Relaxed structures from a DFT study of Al on Hf's site paired with one Hf vacancy in HfAl (Cmcm)

They can include metastable forms and reference structures, such as a clean host or a free molecule. Learned potentials proposed many of the starting structures, and made any amorphous part.

A periodic cell (Al49Hf46), relaxed in r2SCAN:
95
Lattice="-9.7495 0 8.5434 -9.7495 0 -8.5434 0 -10.8201 -8.5434" pbc="T T T"
Al -11.435 -10.058 -13.873
Al -7.94 -10.035 -13.89
Hf -9.656 -9.134 -11.777
Al -6.474 -8.789 -11.785
Al -9.73 -6.203 -11.757
Hf -13.014 -9.021 -11.725
Al -14.601 -10.127 -9.56
Al -11.389 -10.053 -9.613
Al -7.956 -10.054 -9.636
Al -5.027 -10.047 -9.632
Hf -14.621 -7.197 -9.609
Hf -11.354 -7.179 -9.62
Hf -8.114 -7.192 -9.631
Hf -4.878 -7.178 -9.617
Al -9.756 -4.66 -9.621
Hf -9.748 -1.786 -9.628
Hf -16.261 -8.983 -7.587
Hf -9.705 -9.036 -7.516
Hf -3.266 -9.049 -7.519
Al -12.984 -6.178 -7.491
Al -9.736 -6.16 -7.473
Al -6.504 -6.194 -7.485
Al -3.239 -6.168 -7.474
Al -16.237 -6.148 -7.483
Hf -11.376 -3.643 -7.469
Hf -8.106 -3.624 -7.478
Al -11.381 -0.768 -7.472
Al -8.155 -0.766 -7.468
Hf -13.011 -9.078 -7.445
Hf -6.5 -9.088 -7.383
Al -14.794 -10.111 -5.409
Al -11.334 -10.058 -5.35
Hf -17.865 -7.16 -5.369
Hf -14.634 -7.198 -5.374
Al -6.513 -1.98 -5.447
Al -8.165 -10.073 -5.323
Al -4.818 -10.063 -5.325
Hf -11.378 -7.179 -5.341
Hf -8.127 -7.194 -5.328
Hf -4.868 -7.178 -5.334
Hf -1.625 -7.178 -5.324
Al -13.012 -4.675 -5.34
Al -6.501 -4.712 -5.343
Al -16.233 -4.627 -5.345
Al -9.731 -4.626 -5.344
Al -3.276 -4.629 -5.34
Hf -12.999 -1.802 -5.334
Hf -9.699 -1.7 -5.27
Hf -13.098 -9.127 -3.242
Hf -6.487 -9.085 -3.204
Hf -9.745 -9.036 -3.202
Al -13.024 -6.201 -3.219
Al -9.749 -6.153 -3.205
Al -6.497 -6.187 -3.196
Al -16.238 -6.105 -3.222
Al -3.256 -6.147 -3.2
Hf -17.875 -3.642 -3.207
Hf -14.618 -3.629 -3.19
Hf -11.369 -3.637 -3.223
Hf -8.107 -3.647 -3.211
Hf -4.893 -3.639 -3.22
Hf -1.63 -3.64 -3.22
Al -14.605 -0.759 -3.188
Al -11.443 -0.75 -3.195
Al -7.91 -0.791 -3.224
Al -5.027 -0.786 -3.229
Hf -9.688 -1.717 -1.16
Al -11.359 -10.062 -1.081
Al -8.133 -10.068 -1.067
Hf -11.391 -7.195 -1.094
Hf -8.131 -7.169 -1.062
Al -16.254 -4.652 -1.064
Al -12.976 -4.663 -1.085
Al -6.486 -4.659 -1.076
Al -9.773 -4.624 -1.062
Al -3.246 -4.628 -1.07
Hf -16.233 -1.76 -1.059
Hf -3.291 -1.717 -1.11
Hf -13.008 -1.771 -1.018
Hf -6.495 -1.818 -0.937
Hf -14.617 -3.671 1.047
Hf -9.723 -9.079 1.122
Al -9.791 -6.175 1.053
Hf -8.116 -3.653 1.072
Hf -11.417 -3.608 1.084
Hf -4.864 -3.638 1.072
Al -11.293 -0.757 1.059
Al -8.183 -0.761 1.083
Al -4.825 -0.746 1.081
Al -9.749 -4.669 3.197
Hf -9.757 -1.802 3.249
Hf -13.052 -1.703 3.17
Hf -6.487 -1.726 3.182
Al -11.372 -0.756 5.323
Al -8.103 -0.767 5.351

A periodic cell (Al49Hf46), relaxed in r2SCAN:
95
Lattice="-9.7495 0 8.5434 -9.7495 0 -8.5434 0 -10.8201 -8.5434" pbc="T T T"
Al -11.392 -10.055 -13.878
Al -7.962 -10.059 -13.854
Hf -9.708 -9.075 -11.762
Hf -12.975 -9.039 -11.746
Al -9.725 -6.188 -11.741
Al -6.49 -8.816 -11.646
Al -14.601 -10.059 -9.621
Al -11.368 -10.049 -9.589
Al -4.88 -10.049 -9.637
Hf -14.627 -7.179 -9.606
Hf -11.345 -7.194 -9.625
Hf -4.904 -7.194 -9.601
Hf -8.124 -7.138 -9.613
Al -9.758 -4.65 -9.619
Hf -9.76 -1.764 -9.627
Hf -16.253 -9.05 -7.555
Al -9.758 -8.816 -7.579
Hf -6.54 -9.075 -7.464
Hf -3.273 -9.039 -7.48
Al -16.262 -6.176 -7.464
Al -12.976 -6.19 -7.484
Al -6.523 -6.188 -7.484
Al -3.231 -6.163 -7.472
Al -9.771 -6.108 -7.466
Hf -8.125 -3.653 -7.486
Hf -11.375 -3.623 -7.471
Al -11.367 -0.758 -7.469
Al -8.13 -0.766 -7.481
Hf -12.982 -9.093 -7.408
Al -8.286 -10.059 -5.372
Al -11.193 -10.048 -5.367
Hf -8.138 -7.194 -5.363
Hf -4.885 -7.184 -5.36
Al -16.253 -4.625 -5.352
Hf -6.513 -1.846 -5.393
Al -4.856 -10.055 -5.348
Al -14.806 -10.048 -5.316
Hf -17.86 -7.194 -5.319
Hf -14.622 -7.189 -5.342
Hf -11.376 -7.189 -5.34
Hf -1.613 -7.184 -5.322
Al -12.999 -4.662 -5.341
Al -6.511 -4.689 -5.342
Al -9.745 -4.625 -5.331
Al -3.25 -4.62 -5.341
Hf -12.999 -1.776 -5.341
Hf -9.704 -1.706 -5.296
Hf -13.016 -9.093 -3.275
Hf -6.529 -9.087 -3.232
Al -13.021 -6.189 -3.198
Al -9.737 -6.176 -3.218
Al -6.504 -6.199 -3.207
Al -3.268 -6.163 -3.211
Al -16.227 -6.108 -3.216
Hf -17.873 -3.653 -3.197
Hf -4.887 -3.662 -3.198
Hf -14.623 -3.623 -3.212
Hf -11.37 -3.644 -3.196
Hf -8.114 -3.634 -3.198
Hf -1.621 -3.647 -3.21
Al -14.631 -0.758 -3.213
Al -11.379 -0.751 -3.194
Al -4.982 -0.781 -3.205
Hf -9.745 -9.05 -3.128
Al -8.001 -0.678 -3.128
Al -11.397 -10.059 -1.062
Al -8.124 -10.084 -1.07
Hf -11.371 -7.179 -1.076
Hf -8.124 -7.197 -1.07
Al -13.014 -4.652 -1.071
Al -9.737 -4.68 -1.073
Al -6.512 -4.68 -1.066
Al -3.234 -4.652 -1.068
Al -16.24 -4.65 -1.064
Hf -16.238 -1.764 -1.056
Hf -9.738 -1.829 -1.145
Hf -3.269 -1.752 -1.092
Hf -12.98 -1.752 -1.047
Hf -6.51 -1.829 -0.995
Al -8.247 -0.677 0.988
Hf -9.72 -9.087 1.092
Al -9.744 -6.2 1.068
Hf -11.361 -3.662 1.059
Hf -14.627 -3.647 1.071
Hf -8.135 -3.634 1.059
Hf -4.879 -3.644 1.057
Al -11.267 -0.782 1.066
Al -4.87 -0.751 1.054
Al -14.644 -0.75 1.066
Al -9.737 -4.689 3.203
Hf -12.999 -1.68 3.202
Hf -6.544 -1.706 3.157
Hf -9.736 -1.846 3.254
Al -11.353 -0.75 5.338
Al -8.118 -0.766 5.342

A periodic cell (Al49Hf46), relaxed in r2SCAN:
95
Lattice="-9.7495 0 8.5434 -9.7495 0 -8.5434 0 -10.8201 -8.5434" pbc="T T T"
Al -11.46 -10.092 -13.884
Al -7.883 -10.152 -13.69
Al -6.337 -8.682 -11.857
Hf -9.785 -9.058 -11.812
Al -9.736 -6.163 -11.763
Hf -12.998 -9.007 -11.742
Hf -7.778 -10.307 -10.017
Hf -8.1 -7.241 -9.67
Al -14.601 -10.059 -9.611
Al -11.382 -10.091 -9.635
Al -4.895 -10.019 -9.628
Hf -14.607 -7.161 -9.62
Hf -11.371 -7.199 -9.641
Hf -4.907 -7.194 -9.629
Al -9.731 -4.67 -9.616
Hf -9.697 -1.787 -9.531
Hf -9.625 -9.161 -7.639
Hf -16.254 -9.004 -7.552
Hf -3.272 -9.084 -7.51
Al -16.23 -6.155 -7.47
Al -12.955 -6.18 -7.489
Al -9.746 -6.206 -7.486
Al -6.514 -6.162 -7.496
Al -3.24 -6.178 -7.477
Hf -11.354 -3.635 -7.474
Hf -8.111 -3.626 -7.468
Al -11.381 -0.772 -7.481
Hf -13.022 -9.083 -7.446
Hf -6.52 -9.037 -7.437
Al -7.95 -0.759 -7.414
Al -11.267 -10.051 -5.362
Al -4.854 -10.063 -5.35
Hf -8.128 -7.22 -5.354
Hf -17.854 -7.142 -5.368
Hf -14.608 -7.15 -5.351
Al -16.214 -4.612 -5.361
Al -6.48 -2.067 -5.361
Hf -13.027 -1.798 -5.395
Al -8.161 -10.081 -5.349
Al -14.744 -10.025 -5.339
Hf -11.367 -7.173 -5.316
Hf -4.881 -7.167 -5.338
Hf -1.627 -7.202 -5.33
Al -12.98 -4.662 -5.342
Al -6.541 -4.727 -5.328
Al -9.711 -4.629 -5.346
Al -3.227 -4.61 -5.345
Hf -9.69 -1.703 -5.323
Hf -13.013 -9.153 -3.245
Hf -6.514 -9.12 -3.199
Hf -9.733 -8.989 -3.197
Al -13.004 -6.193 -3.2
Al -6.534 -6.206 -3.204
Al -16.243 -6.062 -3.223
Al -9.699 -6.128 -3.208
Al -3.25 -6.139 -3.214
Hf -4.895 -3.665 -3.212
Hf -17.885 -3.627 -3.233
Hf -14.605 -3.619 -3.214
Hf -11.339 -3.646 -3.197
Hf -1.619 -3.62 -3.196
Hf -8.113 -3.533 -3.195
Al -11.428 -0.789 -3.202
Al -5.329 -0.781 -3.175
Al -14.532 -0.738 -3.209
Hf -16.252 -1.719 -1.164
Hf -3.318 -1.702 -1.161
Al -11.287 -10.053 -1.055
Al -8.165 -10.075 -1.053
Hf -11.362 -7.168 -1.09
Al -13.016 -4.664 -1.072
Al -6.538 -4.729 -1.085
Al -16.246 -4.618 -1.065
Al -9.708 -4.649 -1.063
Al -3.221 -4.628 -1.074
Hf -8.137 -7.206 -1.044
Al -6.449 -2.119 -1.024
Hf -13.03 -1.783 -1.026
Hf -9.768 -1.772 -1.019
Hf -4.858 -3.652 1.035
Hf -11.373 -3.634 1.046
Al -7.96 -0.786 1.022
Al -5.014 -0.787 1.017
Al -9.778 -6.202 1.067
Hf -8.122 -3.684 1.093
Hf -14.637 -3.645 1.101
Al -14.742 -0.779 1.099
Al -11.449 -0.768 1.099
Hf -9.664 -9.13 1.202
Hf -9.704 -1.799 3.116
Al -9.782 -4.667 3.195
Hf -13.115 -1.662 3.338
Hf -6.5 -1.731 3.312
Al -11.237 -0.757 5.337
Al -8.225 -0.752 5.34

A periodic cell (Al49Hf46), relaxed in r2SCAN:
95
Lattice="-9.7495 0 8.5434 -9.7495 0 -8.5434 0 -10.8201 -8.5434" pbc="T T T"
Al -11.416 -10.058 -13.883
Al -7.951 -10.134 -13.753
Hf -13.06 -9.028 -11.812
Hf -9.744 -9.028 -11.796
Al -6.47 -8.722 -11.76
Al -9.77 -6.154 -11.77
Al -8.021 -10.074 -9.879
Hf -8.139 -7.158 -9.661
Al -14.519 -10.081 -9.592
Al -5.233 -10.093 -9.558
Al -11.442 -10.026 -9.624
Hf -14.613 -7.21 -9.61
Hf -11.373 -7.165 -9.621
Hf -4.886 -7.147 -9.622
Al -9.757 -4.676 -9.605
Hf -9.774 -1.82 -9.57
Hf -16.262 -9.1 -7.572
Hf -3.359 -9.095 -7.551
Hf -9.647 -9.117 -7.522
Al -6.517 -8.716 -7.506
Al -16.249 -6.206 -7.468
Al -13.017 -6.16 -7.481
Al -9.745 -6.203 -7.481
Al -3.244 -6.186 -7.479
Al -6.538 -6.106 -7.503
Hf -11.395 -3.635 -7.49
Hf -8.155 -3.637 -7.459
Al -11.367 -0.75 -7.457
Hf -13.033 -9.057 -7.398
Al -8.147 -0.751 -7.447
Al -5.09 -10.053 -5.392
Hf -11.377 -7.205 -5.363
Hf -4.878 -7.185 -5.372
Al -9.802 -4.655 -5.36
Hf -6.498 -1.851 -5.415
Al -11.372 -10.058 -5.332
Al -14.799 -10.049 -5.292
Al -7.975 -10.034 -5.326
Hf -17.873 -7.203 -5.33
Hf -14.623 -7.181 -5.313
Hf -1.636 -7.185 -5.349
Hf -8.135 -7.146 -5.319
Al -16.265 -4.678 -5.343
Al -13.001 -4.655 -5.336
Al -6.495 -4.689 -5.349
Al -3.23 -4.64 -5.35
Hf -12.981 -1.774 -5.27
Hf -9.737 -1.735 -5.301
Hf -9.713 -9.024 -3.259
Hf -8.128 -3.729 -3.262
Al -12.966 -6.21 -3.208
Al -9.794 -6.162 -3.206
Al -6.479 -6.222 -3.222
Al -3.265 -6.156 -3.211
Al -16.267 -6.089 -3.194
Hf -14.621 -3.657 -3.183
Hf -4.915 -3.656 -3.228
Hf -17.901 -3.629 -3.182
Hf -11.343 -3.597 -3.199
Hf -1.633 -3.634 -3.186
Al -4.904 -0.81 -3.215
Al -14.575 -0.75 -3.171
Al -11.38 -0.723 -3.181
Hf -13.108 -9.15 -3.107
Hf -6.508 -9.106 -3.056
Al -6.451 -2.104 -1.261
Al -11.268 -10.056 -1.058
Hf -11.386 -7.203 -1.05
Hf -8.14 -7.195 -1.086
Al -6.498 -4.758 -1.092
Al -12.979 -4.677 -1.076
Al -16.274 -4.606 -1.063
Al -9.739 -4.644 -1.08
Al -3.289 -4.631 -1.072
Hf -16.262 -1.704 -1.054
Hf -9.66 -1.689 -1.085
Hf -3.266 -1.693 -1.117
Al -8.245 -10.075 -1.041
Hf -12.959 -1.808 -1.045
Hf -7.59 -0.7 0.919
Hf -8.099 -3.652 1.031
Al -11.344 -0.741 1.049
Al -9.745 -6.165 1.065
Hf -14.607 -3.654 1.057
Hf -11.373 -3.626 1.053
Hf -4.945 -3.638 1.052
Al -14.612 -0.763 1.071
Al -4.725 -0.846 1.116
Hf -9.705 -9.062 1.181
Hf -9.623 -1.701 3.093
Al -9.761 -4.624 3.197
Hf -13.01 -1.732 3.202
Hf -6.484 -1.824 3.363
Al -11.291 -0.76 5.323
Al -8.185 -0.751 5.376

A periodic cell (Al49Hf46), relaxed in r2SCAN:
95
Lattice="-9.7495 0 8.5434 -9.7495 0 -8.5434 0 -10.8201 -8.5434" pbc="T T T"
Al -11.363 -10.067 -13.88
Al -7.961 -10.048 -13.875
Hf -13.047 -9.024 -11.828
Al -6.48 -8.774 -11.761
Al -9.781 -6.207 -11.751
Hf -9.66 -9.135 -11.732
Al -7.859 -10 -9.701
Hf -8.097 -7.167 -9.657
Al -14.503 -10.083 -9.609
Al -11.46 -10.046 -9.634
Hf -14.606 -7.212 -9.624
Hf -11.391 -7.178 -9.607
Hf -4.868 -7.187 -9.621
Al -9.751 -4.694 -9.612
Hf -9.768 -1.826 -9.598
Hf -16.235 -9.104 -7.586
Hf -9.666 -9.115 -7.54
Hf -3.281 -9.082 -7.463
Al -6.487 -8.833 -7.51
Al -16.231 -6.205 -7.472
Al -13.033 -6.151 -7.479
Al -9.739 -6.205 -7.482
Al -3.25 -6.176 -7.471
Al -6.514 -6.147 -7.493
Hf -8.14 -3.652 -7.484
Hf -11.389 -3.64 -7.508
Al -11.328 -0.757 -7.476
Al -8.174 -0.759 -7.481
Hf -13.012 -9.051 -7.416
Hf -6.478 -1.834 -5.477
Al -5.077 -10.058 -5.386
Hf -11.382 -7.191 -5.359
Hf -4.876 -7.187 -5.36
Hf -1.637 -7.207 -5.353
Al -13.02 -4.629 -5.355
Al -9.792 -4.649 -5.365
Hf -13.071 -1.706 -5.419
Al -14.758 -10.066 -5.321
Al -11.373 -10.055 -5.328
Al -8.014 -10.025 -5.292
Hf -17.867 -7.185 -5.321
Hf -14.627 -7.201 -5.326
Hf -8.129 -7.152 -5.316
Al -16.241 -4.684 -5.34
Al -6.484 -4.682 -5.35
Al -3.231 -4.625 -5.347
Hf -9.703 -1.736 -5.289
Hf -8.127 -3.704 -3.257
Hf -13.063 -9.109 -3.174
Hf -9.742 -9.022 -3.228
Al -13.001 -6.19 -3.221
Al -9.793 -6.159 -3.208
Al -6.474 -6.203 -3.221
Al -16.226 -6.105 -3.198
Al -3.256 -6.148 -3.211
Hf -17.886 -3.66 -3.172
Hf -14.617 -3.639 -3.189
Hf -11.375 -3.624 -3.22
Hf -4.902 -3.618 -3.218
Hf -1.651 -3.631 -3.165
Al -14.57 -0.753 -3.19
Al -11.461 -0.751 -3.224
Al -7.927 -0.811 -3.241
Hf -6.498 -9.093 -3.064
Al -5.036 -0.688 -3.128
Al -11.338 -10.052 -1.054
Hf -11.414 -7.211 -1.063
Hf -8.134 -7.179 -1.082
Al -12.982 -4.683 -1.074
Al -6.485 -4.734 -1.089
Al -16.243 -4.636 -1.064
Al -9.765 -4.639 -1.09
Al -3.316 -4.634 -1.061
Al -6.514 -2.073 -1.14
Hf -12.96 -1.819 -1.05
Hf -9.675 -1.669 -1.15
Hf -3.28 -1.718 -1.097
Al -8.232 -10.07 -1.049
Hf -16.245 -1.716 -1.05
Al -4.986 -0.648 0.93
Hf -14.609 -3.658 1.049
Hf -7.876 -0.798 1.049
Hf -9.733 -9.037 1.129
Al -9.767 -6.163 1.061
Hf -8.122 -3.717 1.06
Hf -11.346 -3.611 1.058
Hf -4.961 -3.561 1.058
Al -14.571 -0.763 1.054
Al -11.319 -0.75 1.065
Al -9.786 -4.662 3.226
Hf -9.709 -1.752 3.22
Hf -13.032 -1.704 3.253
Hf -6.504 -1.82 3.351
Al -8.169 -0.754 5.39
Al -11.335 -0.743 5.356

A periodic cell (Al49Hf46), relaxed in r2SCAN:
95
Lattice="-9.7495 0 8.5434 -9.7495 0 -8.5434 0 -10.8201 -8.5434" pbc="T T T"
Al -7.726 -10.081 -13.998
Al -11.44 -10.061 -13.893
Hf -9.604 -9.181 -11.861
Al -6.476 -8.76 -11.751
Hf -12.999 -9 -11.741
Al -9.792 -6.232 -11.745
Al -14.655 -10.02 -9.68
Hf -14.606 -7.175 -9.656
Hf -9.8 -1.798 -9.736
Al -7.971 -10.055 -9.637
Al -5.025 -10.052 -9.616
Al -11.332 -10.047 -9.647
Hf -11.379 -7.186 -9.586
Hf -8.117 -7.203 -9.65
Hf -4.877 -7.186 -9.634
Al -9.74 -4.67 -9.623
Al -17.584 -10.035 -9.507
Hf -12.997 -9.124 -7.462
Hf -9.722 -9.032 -7.532
Hf -3.259 -9.048 -7.537
Al -16.264 -6.236 -7.464
Al -13.038 -6.209 -7.481
Al -9.712 -6.154 -7.476
Al -6.505 -6.209 -7.486
Al -3.282 -6.142 -7.478
Hf -11.362 -3.66 -7.476
Hf -8.071 -3.636 -7.483
Al -8.384 -0.853 -7.54
Al -11.324 -0.772 -7.478
Hf -6.502 -9.106 -7.368
Al -4.764 -10.074 -5.357
Hf -11.377 -7.171 -5.363
Hf -1.62 -7.188 -5.383
Al -16.249 -4.636 -5.366
Hf -12.959 -1.825 -5.386
Al -8.228 -10.07 -5.34
Al -11.303 -10.034 -5.324
Hf -17.88 -7.158 -5.297
Hf -8.139 -7.192 -5.318
Hf -4.856 -7.195 -5.327
Hf -14.608 -7.133 -5.294
Al -12.985 -4.682 -5.347
Al -6.496 -4.748 -5.333
Al -9.713 -4.625 -5.348
Al -3.275 -4.606 -5.343
Al -14.668 -9.938 -5.218
Al -6.526 -2.12 -5.241
Hf -9.692 -1.696 -5.209
Hf -6.48 -9.087 -3.329
Hf -13.055 -9.075 -3.155
Al -12.956 -6.169 -3.184
Al -9.796 -6.159 -3.213
Al -6.493 -6.2 -3.196
Al -16.245 -6.098 -3.215
Al -3.207 -6.143 -3.219
Hf -17.886 -3.656 -3.234
Hf -8.103 -3.683 -3.177
Hf -4.888 -3.681 -3.164
Hf -14.612 -3.648 -3.232
Hf -11.349 -3.621 -3.226
Hf -1.635 -3.627 -3.206
Al -14.54 -0.764 -3.247
Al -11.482 -0.757 -3.186
Al -7.888 -0.784 -3.208
Al -4.972 -0.802 -3.176
Hf -9.7 -9.046 -3.116
Hf -16.249 -1.828 -1.244
Al -11.359 -10.07 -1.061
Hf -8.156 -7.154 -1.12
Al -16.253 -4.681 -1.072
Al -3.236 -4.652 -1.054
Al -12.987 -4.612 -1.069
Al -9.773 -4.634 -1.058
Hf -9.692 -1.724 -1.148
Hf -3.263 -1.741 -1.063
Hf -11.37 -7.189 -1.034
Al -6.497 -4.695 -1.042
Hf -6.493 -1.834 -0.927
Hf -13.134 -1.683 -0.904
Hf -9.683 -9.074 1.117
Al -9.704 -6.187 1.062
Hf -14.675 -3.587 1.076
Hf -11.373 -3.632 1.08
Hf -8.14 -3.644 1.077
Hf -4.859 -3.645 1.079
Al -8.191 -0.758 1.079
Al -4.833 -0.754 1.079
Al -11.298 -0.749 1.061
Hf -15.313 -0.523 1.133
Hf -13.143 -1.644 3.105
Al -9.764 -4.684 3.203
Hf -9.77 -1.816 3.229
Hf -6.501 -1.711 3.186
Al -11.418 -0.743 5.307
Al -8.152 -0.73 5.329

A periodic cell (Al49Hf46), relaxed in r2SCAN:
95
Lattice="-9.7495 0 8.5434 -9.7495 0 -8.5434 0 -10.8201 -8.5434" pbc="T T T"
Al -11.4 -10.065 -13.882
Al -7.962 -10.061 -13.852
Hf -9.682 -9.086 -11.749
Hf -12.986 -9.031 -11.749
Al -6.502 -8.756 -11.749
Al -9.733 -6.19 -11.749
Al -14.572 -10.052 -9.628
Al -11.4 -10.065 -9.616
Al -7.962 -10.061 -9.646
Al -5.028 -10.056 -9.629
Hf -11.362 -7.2 -9.627
Hf -8.118 -7.164 -9.601
Hf -4.879 -7.195 -9.613
Hf -14.63 -7.146 -9.635
Al -9.784 -4.668 -9.613
Hf -9.766 -1.79 -9.614
Hf -16.246 -9.079 -7.566
Hf -9.721 -9.077 -7.527
Hf -3.269 -9.042 -7.518
Al -16.238 -6.177 -7.485
Al -12.985 -6.171 -7.484
Al -9.764 -6.163 -7.456
Al -6.488 -6.177 -7.47
Al -3.236 -6.171 -7.471
Hf -8.122 -3.651 -7.54
Al -11.425 -0.76 -7.5
Al -8.143 -0.761 -7.495
Hf -6.497 -9.079 -7.389
Hf -13.019 -9.041 -7.437
Hf -11.349 -3.646 -7.415
Hf -6.481 -1.829 -5.475
Hf -17.867 -7.164 -5.353
Hf -8.129 -7.245 -5.383
Hf -9.747 -1.7 -5.377
Al -14.777 -10.056 -5.325
Al -8.166 -10.093 -5.33
Al -4.822 -10.052 -5.327
Al -11.349 -10.033 -5.332
Hf -14.628 -7.195 -5.341
Hf -1.612 -7.2 -5.327
Hf -11.366 -7.137 -5.307
Hf -4.88 -7.146 -5.32
Al -13.044 -4.663 -5.342
Al -6.654 -4.654 -5.288
Al -16.214 -4.647 -5.348
Al -9.566 -4.593 -5.276
Al -3.194 -4.628 -5.347
Hf -12.973 -1.794 -5.3
Hf -13.083 -9.104 -3.206
Hf -6.51 -9.096 -3.205
Hf -9.728 -9.029 -3.205
Al -13.034 -6.188 -3.205
Al -6.567 -6.2 -3.206
Al -16.242 -6.106 -3.205
Al -9.669 -6.147 -3.205
Al -3.231 -6.148 -3.206
Hf -17.88 -3.667 -3.205
Hf -11.392 -3.661 -3.205
Hf -4.867 -3.665 -3.206
Hf -14.622 -3.62 -3.206
Hf -1.618 -3.616 -3.205
Al -8.008 -0.869 -3.206
Al -14.626 -0.751 -3.205
Al -11.335 -0.768 -3.206
Al -5.079 -0.786 -3.205
Al -8.166 -10.093 -1.081
Al -11.349 -10.033 -1.079
Hf -11.366 -7.137 -1.104
Al -13.045 -4.663 -1.069
Al -6.653 -4.654 -1.122
Al -16.214 -4.647 -1.063
Al -9.565 -4.592 -1.136
Al -3.194 -4.628 -1.064
Hf -12.972 -1.794 -1.111
Hf -16.237 -1.744 -1.054
Hf -3.298 -1.718 -1.146
Hf -8.128 -7.245 -1.028
Hf -9.747 -1.7 -1.034
Hf -6.481 -1.829 -0.936
Al -9.764 -6.163 1.045
Hf -4.884 -3.654 1.027
Hf -11.349 -3.646 1.003
Al -14.55 -0.758 1.042
Hf -9.721 -9.076 1.116
Hf -14.634 -3.654 1.106
Hf -8.122 -3.651 1.129
Al -11.425 -0.76 1.089
Al -8.142 -0.761 1.084
Al -4.801 -0.758 1.091
Al -9.784 -4.668 3.202
Hf -9.766 -1.79 3.203
Hf -6.487 -1.744 3.186
Hf -13.048 -1.718 3.278
Al -8.131 -0.792 5.338
Al -11.33 -0.729 5.338

A periodic cell (Al49Hf46), relaxed in r2SCAN:
95
Lattice="-9.7495 0 8.5434 -9.7495 0 -8.5434 0 -10.8201 -8.5434" pbc="T T T"
Al -11.361 -10.054 -13.888
Al -7.967 -10.034 -13.836
Hf -12.979 -9.073 -11.767
Hf -9.679 -9.024 -11.697
Al -6.482 -8.724 -11.738
Al -9.728 -6.16 -11.747
Al -7.942 -10.062 -9.663
Hf -9.761 -1.787 -9.675
Al -14.574 -10.073 -9.624
Al -11.413 -10.07 -9.626
Al -5.027 -10.05 -9.635
Hf -14.619 -7.201 -9.615
Hf -11.361 -7.174 -9.626
Hf -8.113 -7.158 -9.609
Hf -4.872 -7.184 -9.608
Al -9.753 -4.658 -9.62
Hf -16.265 -9.109 -7.566
Hf -9.72 -9.081 -7.536
Hf -3.262 -9.09 -7.504
Al -16.246 -6.207 -7.465
Al -12.984 -6.168 -7.484
Al -9.761 -6.169 -7.465
Al -6.499 -6.176 -7.481
Al -3.238 -6.187 -7.462
Hf -11.396 -3.656 -7.533
Hf -8.104 -3.668 -7.539
Hf -13.027 -9.042 -7.428
Hf -6.496 -9.046 -7.385
Al -11.234 -0.786 -7.426
Al -8.332 -0.79 -7.407
Al -16.262 -4.649 -5.354
Hf -6.491 -1.832 -5.427
Al -11.344 -10.051 -5.339
Al -8.161 -10.065 -5.331
Al -4.846 -10.07 -5.329
Al -14.789 -10.042 -5.317
Hf -17.879 -7.17 -5.33
Hf -14.619 -7.167 -5.334
Hf -11.382 -7.184 -5.326
Hf -8.132 -7.19 -5.341
Hf -4.88 -7.178 -5.34
Hf -1.595 -7.175 -5.326
Al -6.557 -4.67 -5.346
Al -12.943 -4.644 -5.343
Al -9.742 -4.59 -5.346
Al -3.23 -4.648 -5.339
Hf -13.013 -1.77 -5.326
Al -11.204 -0.792 -3.272
Al -8.267 -0.832 -3.295
Hf -13.073 -9.077 -3.213
Hf -6.501 -9.07 -3.203
Hf -9.746 -9.043 -3.197
Al -13.008 -6.176 -3.204
Al -6.502 -6.19 -3.206
Al -3.257 -6.174 -3.211
Al -16.237 -6.086 -3.207
Al -9.746 -6.147 -3.212
Hf -11.389 -3.66 -3.156
Hf -4.909 -3.655 -3.237
Hf -17.869 -3.637 -3.199
Hf -14.601 -3.633 -3.239
Hf -1.63 -3.641 -3.201
Al -14.672 -0.769 -3.199
Al -4.952 -0.781 -3.201
Hf -8.087 -3.682 -3.149
Al -11.351 -10.061 -1.066
Al -8.171 -10.086 -1.069
Hf -11.381 -7.167 -1.081
Hf -8.13 -7.177 -1.075
Al -13.038 -4.658 -1.053
Al -16.195 -4.63 -1.075
Al -9.749 -4.633 -1.062
Al -3.293 -4.638 -1.089
Hf -12.969 -1.781 -1.134
Hf -3.264 -1.719 -1.059
Al -6.456 -4.691 -1.048
Hf -6.521 -1.849 -1.039
Hf -16.274 -1.73 -0.993
Hf -9.726 -1.721 -1.023
Hf -9.725 -8.993 1.06
Al -9.754 -6.15 1.063
Hf -14.635 -3.643 1.099
Hf -11.379 -3.637 1.063
Hf -8.118 -3.644 1.062
Hf -4.858 -3.644 1.095
Al -14.552 -0.759 1.056
Al -11.418 -0.755 1.072
Al -4.902 -0.76 1.07
Al -8.103 -0.747 1.075
Al -9.746 -4.638 3.205
Hf -9.756 -1.761 3.207
Hf -6.501 -1.76 3.187
Hf -13.034 -1.732 3.241
Al -8.1 -0.763 5.337
Al -11.386 -0.744 5.335
